Relaxed structures: amorphous SiO2/HfO2 with an oxide layer of 75% Li and 25% Bi

Each slab has the added oxide between SiO2 below and HfO2 above. Learned potentials melted, quenched and relaxed it. DFT then relaxed only its middle, for up to 12 steps.

A slab (Bi2Hf24Li6O102Si24), relaxed in r2SCAN:
158
Lattice="10.5 0 0 0 10.5 0 0 0 28" pbc="T T F"
O 8.038 7.598 5.302
O 9.515 9.741 5.325
O 1.297 8.131 5.388
O 1.614 5.299 5.505
O 1.598 0.231 5.552
O 8.597 4.931 5.688
O 2.584 2.646 5.802
O 6.602 9.758 5.781
Si 8.099 9.102 5.932
Si 0.568 9.525 5.885
Si 1.216 6.733 6.229
O 4.185 0.449 6.263
O 0.085 3.268 6.3
Si 1.607 3.85 6.31
Si 8.619 6.443 6.266
Si 2.69 1.112 6.385
O 10.165 6.702 6.668
Si 9.147 3.828 6.764
O 7.977 2.748 6.93
Si 5.559 10.349 6.921
O 8.351 9.051 7.544
O 0.426 9.484 7.512
O 7.773 6.522 7.639
O 2.138 6.81 7.564
O 6.371 1.012 7.668
O 2.039 4.202 7.828
O 2.243 1.185 7.954
O 9.152 0.88 8.13
Si 7.746 1.691 8.125
O 5.19 9.317 8.153
O 9.245 4.48 8.272
Si 9.56 9.828 8.3
Si 2.451 5.575 8.576
Si 8.066 5.465 8.82
O 4.051 5.562 8.822
O 6.657 4.666 8.899
Si 2.538 1.26 9.553
O 4.017 0.643 9.723
O 7.474 2.003 9.722
Si 5.375 5.226 9.728
Si 4.875 9.777 9.679
O 9.566 9.202 9.755
O 1.552 5.753 9.891
O 2.681 2.72 10.283
O 8.534 5.966 10.275
O 1.383 0.452 10.363
O 6.284 10.174 10.366
O 4.066 8.683 10.52
O 6 6.496 10.592
O 4.995 3.985 10.685
Si 7.096 0.954 10.914
Si 9.094 9.307 11.287
Si 3.62 3.494 11.363
Si 7.466 6.624 11.352
O 8.45 0.292 11.524
Si 1.724 5.897 11.495
O 8.035 8.127 11.606
O 2.256 7.366 11.835
Si 1.139 0.037 11.946
O 2.872 4.805 11.916
Li 9.264 4.742 12.04
Si 3.388 8.509 12.003
O 10.479 9.374 12.116
O 6.365 1.648 12.16
O 0.444 5.486 12.356
O 2.547 9.876 12.431
O 4.024 2.636 12.672
O 7.525 5.717 12.657
O 0.671 1.323 12.801
O 4.419 8.204 13.156
Si 5.424 2.175 13.364
O 9.023 3.599 13.549
Li 5.981 7.384 13.858
Bi 9.396 1.584 13.982
Li 5.322 9.651 14.116
Bi 1.202 4.362 14.201
O 6.259 3.22 14.285
O 7.051 9.053 14.289
O 5.032 1.146 14.561
Hf 7.746 4.985 14.629
Li 3.219 7.878 14.767
O 2.702 5.883 14.934
O 5.859 5.782 14.971
O 8.31 6.827 15.026
O 10.299 5.351 15.33
Si 8.045 8.392 15.326
O 0.164 2.348 15.424
Li 3.498 0.377 15.495
O 9.46 9.203 15.645
O 4.303 9.147 15.721
Hf 4.285 5.429 16.041
Hf 5.866 2.329 16.227
O 7.471 3.779 16.489
O 6.933 0.643 16.833
O 4.581 3.651 16.796
O 1.7 7.759 16.843
O 7.175 8.302 16.786
O 1.852 4.145 16.853
O 1.417 0.477 17.002
Hf 0.684 5.85 17.056
O 4.38 0.978 17.229
Hf 0.268 9.2 17.182
Hf 5.479 9.594 17.157
Hf 0.594 2.627 17.333
O 4.32 6.654 17.568
O 9.813 7.264 17.703
O 10.011 4.424 17.959
O 9.346 2.056 18.181
Hf 8.12 4.002 18.418
Hf 2.836 0.501 18.498
Hf 2.916 7.635 18.53
Hf 8.099 7.745 18.527
O 9.317 9.616 18.477
Hf 8.009 0.665 18.561
O 4.116 9.322 18.611
Li 2.77 4.133 18.713
O 1.859 2.276 18.939
O 7.337 5.865 18.856
O 1.755 5.992 18.944
O 6.883 2.421 18.976
O 1.594 9.334 18.983
O 6.809 9.403 19.023
O 2.882 0.631 20.639
O 8.133 0.631 20.643
O 2.88 4.131 20.641
O 8.132 4.131 20.645
O 2.882 7.631 20.638
O 8.134 7.63 20.644
O 0.354 0.631 20.832
O 5.604 0.631 20.836
O 0.352 4.132 20.836
O 5.602 4.129 20.835
O 0.353 7.631 20.835
O 5.606 7.63 20.835
Hf 1.468 2.382 21.123
Hf 6.72 2.381 21.128
Hf 1.468 5.882 21.122
Hf 6.719 5.879 21.126
Hf 1.469 9.381 21.12
Hf 6.72 9.38 21.125
Hf 4.132 0.629 22.225
Hf 9.385 0.629 22.226
Hf 4.131 4.128 22.226
Hf 9.382 4.13 22.229
Hf 4.133 7.63 22.223
Hf 9.383 7.631 22.228
O 0.03 2.379 22.649
O 2.837 2.382 22.597
O 8.089 2.383 22.603
O 2.836 5.885 22.596
O 5.277 5.878 22.648
O 8.087 5.882 22.602
O 0.031 9.381 22.648
O 2.838 9.384 22.595
O 5.279 9.379 22.648
O 8.088 9.383 22.601
O 5.279 2.38 22.652
O 0.03 5.881 22.65

A slab (Bi2Hf24Li6O102Si24), relaxed in r2SCAN:
158
Lattice="10.5 0 0 0 10.5 0 0 0 28" pbc="T T F"
O 3.55 8.438 5.306
O 6.117 7.909 5.368
O 8.722 7.001 5.539
O 0.806 8.001 5.501
O 2.307 5.9 5.748
Si 2.321 7.546 5.929
O 5.354 0.035 5.966
O 6.654 5.325 6.009
Si 4.986 8.916 5.993
Si 7.18 6.887 6.099
O 6.625 2.439 6.37
Si 10.06 7.42 6.405
O 7.717 10.283 6.834
Si 6.469 0.862 6.89
O 0.992 3.598 6.942
Si 6.401 3.985 6.951
Si 1.484 5.181 6.996
O 0.138 6.085 7.166
O 4.889 4.062 7.521
O 2.421 7.739 7.543
O 9.618 8.591 7.457
O 7.299 7.582 7.584
O 4.834 8.659 7.599
Si 8.091 9.01 7.822
O 7.447 4.266 8.151
O 2.571 5.163 8.222
Si 1.266 2.675 8.276
O 0.709 1.144 8.389
Si 3.432 8.661 8.394
O 2.777 10.134 8.386
O 6.251 1.048 8.515
O 2.889 2.609 8.467
Si 3.678 4.028 8.588
Si 1.466 0.021 9.26
O 8.087 9.475 9.339
O 9.831 4.822 9.523
Si 8.278 4.446 9.559
O 0.353 9.39 9.587
O 1.031 3.29 9.768
Li 6.345 7.198 9.779
Si 5.795 0.283 9.949
O 3.112 8.223 9.902
O 4.077 4.388 10.126
O 5.494 9.166 10.227
O 4.42 1.047 10.289
O 8.146 2.989 10.298
Si 9.419 9.518 10.308
O 7.738 5.828 10.389
O 1.924 0.494 10.737
Si 0.493 4.548 10.801
O 4.86 6.734 10.809
O 1.917 5.521 10.863
O 9.357 0.513 10.96
O 6.824 0.818 11.071
O 9.262 8.136 11.111
Si 8.185 1.651 11.219
Si 4.123 8.241 11.182
Li 2.58 3.301 11.317
Si 3.595 5.631 11.254
Si 3.378 0.658 11.446
Si 8.734 6.621 11.498
O 10.085 5.789 11.752
Li 1.204 6.912 11.96
O 0.662 3.573 12.142
O 3.813 9.68 12.082
O 3.182 7.23 12.289
O 3.198 1.875 12.463
O 8.39 2.121 12.728
O 3.771 4.819 12.66
O 7.801 6.938 12.764
Bi 0.85 1.726 13.285
Li 4.551 3.174 13.352
Si 7.735 2.491 14.178
Si 8.171 7.538 14.248
O 8.81 9.071 14.183
O 6.19 2.881 14.291
Hf 3.226 6.077 14.296
O 1.432 5.41 14.442
O 8.454 3.871 14.607
O 2.317 0.793 14.701
Bi 3.802 9.846 14.775
O 9.271 6.534 14.869
O 2.711 8.007 14.927
O 8.026 1.056 14.989
O 6.762 7.774 15.008
O 0.481 2.742 15.06
Hf 10.18 4.715 15.152
O 4.789 5.285 15.219
Si 8.906 10.19 15.377
O 10.436 10.44 15.749
Hf 6.174 4.246 16.174
Hf 1.452 1.233 16.636
O 5.184 2.451 16.649
O 8.011 9.751 16.696
O 5.39 9.865 16.686
O 2.549 2.859 16.835
O 2.636 6.182 16.791
O 2.64 9.833 16.772
O 7.639 2.832 16.872
O 7.312 6.056 16.924
Hf 1.687 7.913 16.889
Hf 6.691 8.07 16.995
Hf 6.592 1.06 17.199
O 10.073 4.613 17.162
Li 1.622 4.43 17.361
O 10.421 7.427 17.483
O 0.054 1.734 17.886
O 5.132 4.589 17.95
O 5.028 7.807 18.086
Hf 8.92 6.213 18.208
Hf 3.912 2.749 18.26
Hf 9.024 2.817 18.318
Hf 3.902 6.095 18.365
Hf 4.01 9.834 18.351
Li 8.924 9.765 18.546
O 2.67 0.971 18.681
O 5.207 0.973 18.67
O 7.876 7.944 18.686
O 2.574 8.051 18.717
O 7.91 1.095 18.751
O 2.703 4.482 18.881
O 8.079 4.526 18.922
O 3.837 2.763 20.444
O 9.086 2.76 20.442
O 3.838 6.252 20.442
O 9.087 6.257 20.442
O 3.841 9.752 20.438
O 9.093 9.754 20.441
O 1.307 2.755 20.633
O 6.558 2.757 20.636
O 1.309 6.254 20.633
O 6.559 6.255 20.638
O 1.313 9.755 20.64
O 6.564 9.753 20.63
Hf 2.424 1.007 20.923
Hf 7.676 1.007 20.918
Hf 2.428 4.506 20.924
Hf 7.677 4.506 20.924
Hf 2.428 8.004 20.92
Hf 7.679 8.004 20.924
Hf 5.09 2.755 22.029
Hf 10.339 2.755 22.027
Hf 5.09 6.253 22.03
Hf 10.341 6.254 22.027
Hf 5.093 9.752 22.022
Hf 10.34 9.754 22.029
O 3.793 1.008 22.393
O 6.234 1.002 22.443
O 9.041 1.009 22.395
O 3.794 4.512 22.403
O 9.045 4.512 22.4
O 0.989 8.002 22.45
O 3.797 8.005 22.392
O 9.047 8.007 22.399
O 0.984 1.007 22.452
O 0.988 4.503 22.45
O 6.238 4.502 22.454
O 6.239 8.007 22.45

A slab (Bi2Hf24Li6O102Si24), relaxed in r2SCAN:
158
Lattice="10.5 0 0 0 10.5 0 0 0 28" pbc="T T F"
O 10.174 3.996 5.354
O 0.719 6.55 5.422
O 10.313 9.225 5.515
O 9.475 1.37 5.745
O 7.575 3.194 5.656
O 2.319 4.42 5.732
O 6.128 1.006 5.832
O 4.923 3.544 6.007
Si 0.816 5 5.986
Si 9.132 2.937 6.062
Si 0.765 8.012 6.125
O 2.261 8.677 6.186
Si 6.217 2.586 6.333
O 4.152 6.164 6.275
Si 10.264 0.127 6.399
O 5.412 8.695 6.409
Si 3.755 4.588 6.505
O 3.888 0.28 6.585
O 1.303 0.606 6.615
Si 5.433 10.312 6.726
Si 2.505 10.096 6.988
Si 4.936 7.294 7.151
O 0.504 5.069 7.584
O 6.242 6.45 7.598
O 9.269 3.171 7.667
O 0.287 7.834 7.67
O 9.679 10.195 7.862
O 6.409 2.52 7.958
O 8.171 8.088 8.02
O 3.454 4.271 8.069
O 6.099 10.469 8.209
Si 9.619 8.668 8.42
Si 9.75 4.507 8.452
O 4.032 7.667 8.455
O 8.523 5.543 8.578
Si 7.463 6.754 8.591
O 2.544 9.824 8.58
Si 6.594 1.3 9.02
Si 3.354 8.737 9.448
Si 3.803 4.048 9.668
O 10.221 3.896 9.875
O 10.064 8.453 9.979
O 4.639 2.73 10.054
O 6.791 6.956 10.059
O 4.538 5.45 10.175
O 4.649 9.347 10.224
O 7.347 1.358 10.343
O 0.772 6.078 10.345
O 2.361 3.952 10.487
O 2.26 8.159 10.462
Si 0.877 4.533 10.824
Si 0.752 7.627 10.758
Si 5.734 6.157 10.999
Li 3.666 1.95 11.578
Si 4.894 9.328 11.818
O 6.457 5.135 11.962
O 5.015 7.466 11.99
Bi 6.728 2.999 12.143
O 0.521 7.663 12.348
O 0.528 4.257 12.383
O 6.306 9.795 12.382
O 3.663 10.129 12.415
O 4.67 2.8 12.96
O 2.807 6.531 13.066
O 8.658 3.063 13.244
Si 9.778 4.199 13.526
Si 4.293 7.034 13.498
O 8.558 9.035 13.534
O 9.126 5.65 13.591
Si 1.42 7.271 13.636
O 1.549 0.886 13.826
Si 7.182 9.803 13.798
Li 1.862 4.529 14.274
O 4.058 8.405 14.295
Li 10.149 9.761 14.45
Hf 2.931 10.168 14.404
O 7.226 0.789 14.47
Si 4.33 2.626 14.541
O 5.273 6.283 14.473
O 1.449 8.651 14.498
O 0.96 6.241 14.776
O 4.495 1.005 14.877
O 0.121 3.671 14.868
Bi 8.218 7.14 14.869
Li 8.644 1.983 14.984
O 2.841 3.088 14.955
O 6.386 9.006 14.997
O 5.412 3.391 15.451
Hf 1.188 1.783 15.623
O 9.625 8.486 15.928
O 10.046 0.656 15.952
Hf 4.982 7.604 16.186
O 2.36 0.276 16.305
Hf 6.078 0.371 16.253
Hf 0.817 7.488 16.481
O 8.742 3.029 16.61
O 9.265 6.045 16.64
O 2.853 7.634 16.656
O 4.493 5.751 16.95
O 4.723 9.544 16.926
Hf 10.294 4.259 16.998
O 6.685 7.232 17.221
O 1.191 2.91 17.314
O 7.541 10.085 17.279
Hf 5.155 3.879 17.381
Hf 9.523 9.949 17.515
O 6.161 1.968 17.589
O 1.171 5.829 17.641
O 0.932 9.086 17.831
Hf 2.953 9.711 18.114
O 6.765 4.5 18.219
Hf 7.936 2.626 18.341
Hf 3.024 6.152 18.315
Hf 8.038 6.263 18.285
Li 2.474 2.491 18.666
O 3.608 0.891 18.794
O 9.198 1.052 18.77
O 3.717 4.254 18.77
O 9.24 4.387 18.775
O 8.945 7.993 18.759
Li 7.004 9.141 18.827
O 3.857 7.922 18.869
O 2.596 2.672 20.451
O 7.847 2.674 20.456
O 2.588 6.158 20.454
O 7.838 6.158 20.456
O 2.595 9.662 20.453
O 7.847 9.662 20.454
O 5.122 2.667 20.649
O 10.371 2.664 20.646
O 5.117 9.663 20.65
O 10.371 9.658 20.643
O 5.114 6.166 20.655
O 10.364 6.16 20.651
Hf 4.006 0.916 20.938
Hf 9.257 0.911 20.936
Hf 4 4.415 20.941
Hf 9.247 4.41 20.942
Hf 4.001 7.913 20.942
Hf 9.252 7.909 20.939
Hf 1.338 2.663 22.034
Hf 6.589 2.666 22.039
Hf 1.333 6.158 22.038
Hf 6.584 6.163 22.042
Hf 1.337 9.659 22.034
Hf 6.587 9.663 22.036
O 2.629 0.915 22.402
O 7.88 0.915 22.403
O 2.624 4.412 22.412
O 7.874 4.414 22.417
O 2.625 7.911 22.409
O 7.877 7.911 22.407
O 0.19 0.909 22.461
O 5.44 0.914 22.464
O 0.183 4.41 22.468
O 5.433 4.414 22.47
O 0.186 7.912 22.466
O 5.436 7.918 22.471

A slab (Bi2Hf24Li6O102Si24), relaxed in r2SCAN:
158
Lattice="10.5 0 0 0 10.5 0 0 0 28" pbc="T T F"
O 3.506 0.895 5.233
O 6.03 0.002 5.36
O 0.724 1.404 5.383
O 8.492 1.073 5.461
O 3.828 8.836 5.672
Si 4.524 10.298 5.896
Si 2.151 1.126 6.116
Si 9.848 1.529 6.24
O 1.508 7.546 6.233
Si 7.138 0.727 6.306
O 4.62 3.964 6.345
O 7.426 4.479 6.289
O 1.972 4.996 6.442
O 9.909 5.659 6.523
O 9.697 3.078 6.647
Si 2.565 8.672 6.716
O 1.912 10.171 6.838
O 6.497 2.115 6.876
Si 6.124 3.7 6.948
Si 0.924 6.165 6.907
O 2.488 2.455 7.012
Si 3.104 3.962 7.012
Si 8.919 4.444 6.995
O 4.598 0.019 7.534
O 7.571 10.186 7.489
O 9.974 0.565 7.553
O 3.237 8.404 8.19
Si 8.942 10.105 8.371
O 6.092 4.233 8.491
O 3.309 4.565 8.477
O 0.801 6.593 8.476
O 8.658 4.427 8.614
O 9.435 8.549 8.606
Si 4.135 9.627 8.819
Si 0.131 7.761 9.404
O 3.104 0.163 9.567
Si 7.374 4.119 9.558
O 8.479 0.201 9.804
O 1.209 8.874 9.834
O 5.099 8.965 9.907
Si 3.135 4.577 10.05
O 7.48 2.64 10.245
Si 2.08 9.974 10.621
O 7.424 5.233 10.731
O 1.785 4.647 10.76
O 10.069 7.135 10.764
Si 7.89 1.212 10.929
O 4.493 4.516 10.891
O 1.072 0.534 11.28
O 4.113 6.944 11.399
Si 4.512 8.506 11.382
O 3.098 9.268 11.683
O 6.597 0.707 11.792
O 9.144 1.344 11.959
Si 4.49 5.573 12.218
Si 7.52 5.756 12.273
Si 9.819 7.661 12.298
Si 10.378 0.367 12.417
Li 1.534 5.569 12.449
O 5.708 8.81 12.387
O 9.981 9.284 12.412
O 8.231 7.215 12.498
O 5.986 5.769 12.785
Si 6.258 10.193 13.09
Bi 1.948 2.729 13.294
O 8.301 4.783 13.296
O 3.428 5.099 13.276
O 0.363 6.907 13.253
O 0.681 4.311 13.533
O 0.499 0.978 13.762
O 4.97 0.159 14.012
O 7.555 9.972 13.963
Bi 7.416 2.82 14.145
Li 1.537 7.951 14.5
Li 7.255 8.057 14.522
Hf 9.945 5.233 14.764
O 2.714 9.352 14.836
Li 4.039 4.335 14.998
Si 4.276 9.56 15.095
O 2.519 2.965 15.19
O 9.083 3.414 15.221
O 5.806 3.509 15.162
O 5.328 8.284 15.161
Li 1.143 0.03 15.303
O 9.38 7.073 15.377
Li 8.093 0.149 15.586
O 7.553 1.743 16.672
O 0.227 4.719 16.654
O 10.416 9.879 16.659
O 4.496 9.987 16.692
O 4.009 4.479 16.927
O 7.361 7.071 16.945
O 7.528 9.505 16.923
O 0.494 2.002 16.985
O 4.083 1.956 17.066
Hf 9.254 8.173 17.079
Hf 2.335 2.921 17.194
Hf 5.79 3.081 17.199
O 7.521 4.291 17.174
O 0.894 7.431 17.216
Hf 5.741 8.238 17.225
Hf 9.219 3.018 17.255
O 3.665 7.448 17.305
Si 2.252 7.872 17.993
Hf 0.375 0.377 18.364
Hf 4.125 0.469 18.45
Hf 7.524 0.332 18.463
Hf 0.46 5.63 18.499
Hf 3.998 5.63 18.533
Hf 7.453 5.725 18.497
O 2.253 1.329 18.596
O 9.268 6.748 18.581
O 5.882 1.534 18.683
O 9.178 1.504 18.686
O 5.67 6.757 18.7
O 2.232 9.323 18.72
O 2.142 4.196 18.818
O 5.654 4.242 18.936
O 9.399 4.215 18.936
O 9.255 9.443 18.938
O 5.722 9.473 18.912
O 2.218 6.69 19.127
O 0.49 0.076 20.586
O 3.985 0.073 20.59
O 7.489 0.074 20.591
O 0.492 5.324 20.582
O 3.977 5.325 20.582
O 7.481 5.324 20.578
O 0.491 2.798 20.784
O 3.988 2.797 20.783
O 7.493 2.799 20.78
O 0.485 8.05 20.777
O 3.984 8.049 20.783
O 7.486 8.048 20.774
Hf 2.239 3.915 21.07
Hf 5.738 3.914 21.064
Hf 9.242 3.913 21.067
Hf 2.235 9.166 21.071
Hf 5.736 9.166 21.074
Hf 9.237 9.166 21.07
Hf 0.491 1.327 22.174
Hf 3.99 1.329 22.173
Hf 7.491 1.331 22.173
Hf 0.485 6.58 22.167
Hf 3.982 6.576 22.167
Hf 7.484 6.579 22.163
O 2.237 0.035 22.545
O 5.739 0.036 22.547
O 9.244 0.035 22.543
O 2.235 5.286 22.544
O 5.732 5.285 22.533
O 9.235 5.288 22.534
O 2.241 2.478 22.601
O 5.742 2.478 22.593
O 9.24 2.479 22.6
O 2.231 7.728 22.597
O 5.737 7.726 22.595
O 9.232 7.728 22.594

A slab (Bi2Hf24Li6O102Si24), relaxed in r2SCAN:
158
Lattice="10.5 0 0 0 10.5 0 0 0 28" pbc="T T F"
O 4.682 3.587 5.272
O 5.248 6.187 5.35
O 3.889 1.062 5.356
O 7.399 4.626 5.384
O 4.439 8.883 5.446
O 2.062 2.992 5.709
O 0.279 1.008 5.789
Si 5.783 4.693 5.768
Si 3.622 2.554 5.995
O 9.86 3.636 5.96
O 8.658 9.953 6.045
O 9.553 6.292 6.118
Si 5.192 7.603 6.144
Si 4.602 10.347 6.154
O 6.201 0.14 6.321
Si 0.587 2.57 6.281
Si 8.778 4.847 6.285
O 6.732 8.081 6.421
O 0.325 8.695 6.556
Si 10.162 10.208 6.586
Si 7.301 9.563 6.824
Si 10.303 7.266 7.21
O 5.727 4.439 7.36
O 4.367 7.405 7.515
O 3.867 2.398 7.615
O 4.069 10.345 7.699
O 8.222 4.952 7.831
O 1.017 6.368 7.826
O 0.714 2.523 7.897
O 10.142 0.188 8.14
O 7.586 9.566 8.427
Si 6.739 4.906 8.518
O 9.318 7.638 8.454
Si 4.22 1.172 8.641
Si 10.347 1.604 8.908
Si 4.479 6.776 8.988
O 8.891 2.306 9.108
O 5.99 6.187 9.139
O 3.189 5.791 9.216
Si 1.66 6.392 9.335
O 5.668 1.284 9.36
Si 8.516 8.652 9.412
O 3.105 1.152 9.806
O 6.862 3.895 9.75
O 1.857 7.857 10.059
O 4.437 7.908 10.133
Si 8.117 3.052 10.31
O 0.654 5.556 10.265
O 9.703 9.34 10.285
O 0.41 1.321 10.384
O 7.557 8.04 10.601
Si 6.052 1.153 10.944
O 9.104 4.068 11.079
Si 3.131 8.197 11.057
O 7.385 1.981 11.288
O 6.213 10.124 11.347
Si 3.322 0.814 11.382
Si 0.095 4.619 11.438
O 3.303 9.725 11.538
O 1.148 3.428 11.574
O 4.711 1.619 11.774
Si 9.897 9.001 11.846
Si 0.751 1.882 11.88
Si 7.07 8.906 11.929
O 9.905 7.426 12.165
O 2.205 1.358 12.37
O 3.102 7.328 12.394
O 8.473 9.586 12.522
Li 4.282 3.649 12.692
Li 6.937 6.155 12.651
O 0.554 9.687 12.687
O 0.008 5.174 12.947
O 10.105 1.685 12.972
O 6.296 8.026 13.013
O 5.29 5.314 13.123
Si 9.861 6.555 13.552
Hf 4.429 7.115 13.927
Li 2.098 9.222 13.949
O 8.33 6.364 14.007
Hf 9.902 0.016 14.303
O 7.348 3.312 14.443
O 4.303 3.213 14.478
O 0.319 6.922 14.779
O 3.86 8.911 14.791
Hf 5.807 4.434 14.892
Bi 9.342 3.349 14.992
Li 1.556 5.46 15.139
O 8.874 9.025 15.061
O 3.277 6.154 15.173
O 5.9 6.471 15.36
O 0.834 9.679 15.409
Hf 7.474 7.702 15.544
O 1.939 1.629 15.681
O 9.586 1.318 15.765
Hf 3.526 2.564 16.198
O 4.842 1.036 16.461
Hf 10.441 8.073 16.558
O 6.319 9.024 16.6
Hf 4.262 9.632 16.576
O 8.667 4.216 16.721
O 2.067 4.365 16.752
O 4.909 4.357 16.807
O 8.648 7.216 16.994
Hf 0.945 0.581 17.1
Hf 3.271 6.173 17.224
O 1.557 7.166 17.36
Li 6.603 0.898 17.596
O 2.641 10.139 17.695
O 4.325 7.845 17.782
O 10.484 9.489 17.949
O 0.48 2.118 18.282
O 3.446 2.607 18.34
O 6.874 2.604 18.415
Hf 1.534 3.732 18.597
Hf 8.379 3.997 18.596
Hf 5.19 3.619 18.671
Bi 6.414 8.252 18.727
Li 1.709 8.691 18.742
O 3.363 5.14 19.037
O 10.316 4.776 19.073
O 6.782 5.101 19.064
O 6.646 10.251 19.071
O 1.573 3.791 20.725
O 5.072 3.791 20.724
O 8.567 3.792 20.727
O 1.583 9.041 20.721
O 5.084 9.04 20.725
O 8.578 9.043 20.721
O 1.575 1.07 20.915
O 5.077 1.069 20.921
O 8.576 1.073 20.918
O 1.577 6.319 20.919
O 5.079 6.32 20.921
O 8.578 6.32 20.92
Hf 3.327 5.207 21.205
Hf 6.826 5.205 21.209
Hf 10.326 5.207 21.207
Hf 3.326 10.456 21.204
Hf 6.827 10.456 21.208
Hf 10.326 10.458 21.2
Hf 1.573 2.542 22.308
Hf 5.073 2.544 22.31
Hf 8.573 2.543 22.311
Hf 1.58 7.794 22.306
Hf 5.081 7.793 22.311
Hf 8.58 7.793 22.308
O 3.321 1.398 22.73
O 6.825 1.396 22.735
O 10.325 1.395 22.731
O 3.322 3.841 22.682
O 6.816 3.838 22.685
O 10.319 3.838 22.681
O 3.328 6.65 22.73
O 6.83 6.646 22.736
O 10.33 6.647 22.735
O 3.331 9.092 22.682
O 6.832 9.089 22.684
O 10.329 9.089 22.674

A slab (Bi2Hf24Li6O102Si24), relaxed in r2SCAN:
158
Lattice="10.5 0 0 0 10.5 0 0 0 28" pbc="T T F"
O 6.337 0.711 5.344
O 6.951 3.549 5.274
O 4.456 2.57 5.645
O 8.089 6.135 5.6
O 9.718 8.455 5.657
Si 6.037 2.273 5.786
O 7.079 8.586 5.826
O 1.895 8.942 5.808
O 0.237 0.528 5.951
Si 7.242 4.876 6.247
Si 8.378 7.651 6.192
O 2.039 2.406 6.281
O 3.613 6.975 6.336
Si 0.393 9.435 6.25
O 4.548 9.423 6.316
Si 6.135 9.835 6.266
O 5.799 5.492 6.64
Si 3.227 8.515 6.663
O 9.952 2.892 6.772
Si 0.662 1.818 6.857
Si 3.451 2.865 6.901
O 3.433 4.455 7.183
Si 4.321 5.8 7.206
O 6.229 2.314 7.383
O 8.01 4.345 7.591
O 8.595 7.397 7.779
O 6.647 10.227 7.763
O 0.296 9.447 7.863
Si 8.977 3.139 8.055
O 2.76 8.645 8.237
O 3.767 2.085 8.318
Si 6.831 1.205 8.384
O 0.946 1.65 8.468
O 8.358 1.677 8.486
O 4.397 6.359 8.703
Si 1.286 8.733 8.925
O 0.512 7.299 9.101
O 9.866 3.521 9.349
Si 9.298 7.403 9.26
Li 0.063 5.288 9.603
O 5.918 1.162 9.664
Si 4.359 1.617 9.763
Si 0.747 2.631 9.789
O 1.753 3.96 9.918
O 8.787 6.018 9.865
Si 4.365 6.801 10.296
O 9.054 8.623 10.317
O 1.537 9.385 10.351
O 3.569 0.426 10.47
O 4.003 8.345 10.665
O 4.547 2.872 10.781
Bi 7.158 4.809 10.777
O 3.167 5.922 10.931
O 5.84 6.545 10.961
O 0.764 1.884 11.141
Si 2.978 9.551 11.14
Si 1.987 4.888 11.268
O 0.528 5.669 11.417
Si 9.072 8.646 11.99
Li 0.178 0.491 12.081
O 6.523 1.535 12.184
O 8.633 4.565 12.176
Si 5.234 2.57 12.254
O 7.64 9.43 12.384
Si 9.762 5.669 12.51
O 8.91 7.091 12.462
Li 6.446 7.561 12.555
O 2.253 4.171 12.666
O 10.38 9.207 12.682
O 2.69 9.602 12.699
O 5.758 4.017 12.754
Li 1.946 2.193 12.86
Si 7.183 0.365 13.151
O 4.072 1.951 13.165
O 8.572 0.927 13.732
O 0.761 1.016 13.774
O 10.425 5.418 13.937
O 6.573 6.458 14.018
O 5.991 0.061 14.204
Hf 1.39 9.386 14.361
Hf 1.86 5.054 14.492
O 1.946 7.33 14.635
Si 9.923 0.961 14.691
Hf 5.7 4.751 14.748
Hf 4.5 1.274 14.999
O 7.631 3.944 15.127
O 3.791 5.595 15.084
O 2.87 0.128 15.362
O 2.224 3.267 15.375
O 10.204 10.011 15.39
Bi 8.089 6.61 15.504
O 9.728 2.263 15.641
O 5.065 3.005 15.812
Li 5.727 9.164 15.77
Si 8.497 3.171 16.261
O 7.352 8.479 16.261
O 1.313 5.436 16.521
O 6.375 5.722 16.471
Hf 2.776 7.003 16.581
O 1.664 8.807 16.597
O 5.162 0.264 16.675
O 7.64 2.076 17.118
O 4.151 8.339 17.122
Hf 2.775 3.566 17.229
O 9.191 4.304 17.258
Hf 3.219 10.138 17.309
O 3.765 5.311 17.709
O 3.649 1.846 17.792
O 9.446 7.295 17.941
Hf 5.869 1.719 18.016
Hf 7.718 8.806 18.142
Hf 0.088 5.427 18.17
Hf 0.37 8.846 18.196
O 9.304 10.018 18.224
Hf 5.653 5.464 18.286
O 1.356 3.787 18.614
O 1.505 7.038 18.598
O 6.715 0.024 18.741
O 6.291 3.643 18.694
O 1.736 10.335 18.683
Li 9.277 1.368 18.755
O 6.742 7.09 18.771
O 0.151 1.82 20.351
O 5.4 1.82 20.358
O 0.151 5.321 20.352
O 5.401 5.32 20.358
O 0.152 8.819 20.353
O 5.402 8.819 20.357
O 2.68 8.815 20.549
O 2.679 1.815 20.553
O 7.927 1.815 20.553
O 2.679 5.315 20.551
O 7.928 5.316 20.552
O 7.929 8.814 20.553
Hf 1.567 0.065 20.837
Hf 6.816 0.064 20.842
Hf 1.566 3.565 20.836
Hf 6.815 3.565 20.842
Hf 1.566 7.065 20.835
Hf 6.815 7.065 20.842
Hf 4.152 1.814 21.942
Hf 9.404 1.815 21.937
Hf 4.151 5.314 21.942
Hf 9.403 5.315 21.938
Hf 4.151 8.813 21.941
Hf 9.404 8.813 21.939
O 0.198 0.069 22.309
O 5.447 0.067 22.314
O 0.198 3.566 22.308
O 5.447 3.567 22.316
O 0.199 7.068 22.31
O 5.447 7.068 22.316
O 3.007 0.065 22.364
O 8.259 0.065 22.365
O 3.006 3.566 22.364
O 8.258 3.565 22.364
O 3.006 7.065 22.363
O 8.258 7.064 22.366
